Relaxed crystal structures

Sr2BiI2 (P-3m1), relaxed in rev-vdW-DF2:
{"group": "P-3m1", "cell": {"a": 4.548, "c": 11.712}, "sites": [["Sr", "2d", "1/3", "2/3", 0.1923], ["Bi", "1a", 0, 0, 0], ["I", "2d", "2/3", "1/3", 0.3552]]}

Sr2TeI2 (P-3m1), relaxed in rev-vdW-DF2:
{"group": "P-3m1", "cell": {"a": 4.725, "c": 10.797}, "sites": [["Sr", "2d", "1/3", "2/3", 0.1783], ["Te", "1a", 0, 0, 0], ["I", "2d", "2/3", "1/3", 0.3458]]}

Sr2IrI2 (P-3m1), relaxed in rev-vdW-DF2:
{"group": "P-3m1", "cell": {"a": 4.399, "c": 11.11}, "sites": [["Sr", "2d", "1/3", "2/3", 0.1679], ["Ir", "1a", 0, 0, 0], ["I", "2d", "2/3", "1/3", 0.3469]]}

Sr2PtI2 (P-3m1), relaxed in rev-vdW-DF2:
{"group": "P-3m1", "cell": {"a": 4.494, "c": 10.697}, "sites": [["Sr", "2d", "1/3", "2/3", 0.1607], ["Pt", "1a", 0, 0, 0], ["I", "2d", "2/3", "1/3", 0.3416]]}

La2BiI2 (P-3m1), relaxed in rev-vdW-DF2:
{"group": "P-3m1", "cell": {"a": 4.573, "c": 10.982}, "sites": [["La", "2d", "1/3", "2/3", 0.1685], ["Bi", "1a", 0, 0, 0], ["I", "2d", "2/3", "1/3", 0.3491]]}

Ac2BiI2 (P-3m1), relaxed in rev-vdW-DF2:
{"group": "P-3m1", "cell": {"a": 4.75, "c": 11.089}, "sites": [["Ac", "2d", "1/3", "2/3", 0.1704], ["Bi", "1a", 0, 0, 0], ["I", "2d", "2/3", "1/3", 0.3539]]}

PbAc2I2 (P-3m1), relaxed in rev-vdW-DF2:
{"group": "P-3m1", "cell": {"a": 4.834, "c": 10.882}, "sites": [["Ac", "2d", "1/3", "2/3", 0.1692], ["Pb", "1a", 0, 0, 0], ["I", "2d", "2/3", "1/3", 0.3523]]}

TlAc2I2 (P-3m1), relaxed in rev-vdW-DF2:
{"group": "P-3m1", "cell": {"a": 4.599, "c": 11.621}, "sites": [["Ac", "2d", "1/3", "2/3", 0.1762], ["Tl", "1a", 0, 0, 0], ["I", "2d", "2/3", "1/3", 0.3577]]}

Sr2HI2 (R3m), relaxed in rev-vdW-DF2:
{"group": "R3m", "cell": {"a": 4.475, "c": 31.906}, "sites": [["Sr", "3a", 0, 0, 0.3824], ["Sr", "3a", 0, 0, 0.6105], ["H", "3a", 0, 0, 0.6883], ["I", "3a", 0, 0, 0.1105], ["I", "3a", 0, 0, 0.8827]]}

Ac2SbI2 (P-3m1), relaxed in rev-vdW-DF2:
{"group": "P-3m1", "cell": {"a": 4.701, "c": 11.092}, "sites": [["Ac", "2d", "1/3", "2/3", 0.1664], ["Sb", "1a", 0, 0, 0], ["I", "2d", "2/3", "1/3", 0.3527]]}

Ac2BiI2 (R-3m), relaxed in optB86b-vdW:
{"group": "R-3m", "cell": {"a": 4.738, "c": 33.156}, "sites": [["Ac", "6c", 0, 0, 0.3903], ["Bi", "3a", 0, 0, 0], ["I", "6c", 0, 0, 0.2148]]}

Ac2BiI2 (R3m), relaxed in optB86b-vdW:
{"group": "R3m", "cell": {"a": 4.71, "c": 33.912}, "sites": [["Ac", "3a", 0, 0, 0.3916], ["Ac", "3a", 0, 0, 0.2732], ["Bi", "3a", 0, 0, -0.001], ["I", "3a", 0, 0, 0.785], ["I", "3a", 0, 0, 0.5463]]}

WO2I2 (I4/mmm), relaxed in rev-vdW-DF2:
{"group": "I4/mmm", "cell": {"a": 3.804, "c": 17.077}, "sites": [["W", "2a", 0, 0, 0], ["O", "4c", 0, 0.5, 0], ["I", "4e", 0, 0, 0.1592]]}

WO2I2 (Imm2), relaxed in r2SCAN:
{"group": "Imm2", "cell": {"a": 3.784, "b": 17.342, "c": 3.855}, "sites": [["W", "2a", 0, 0, 0.044], ["O", "2a", 0, 0, 0.5089], ["O", "2b", 0, 0.5, 0.5046], ["I", "4d", 0, 0.155, -0.0045]]}
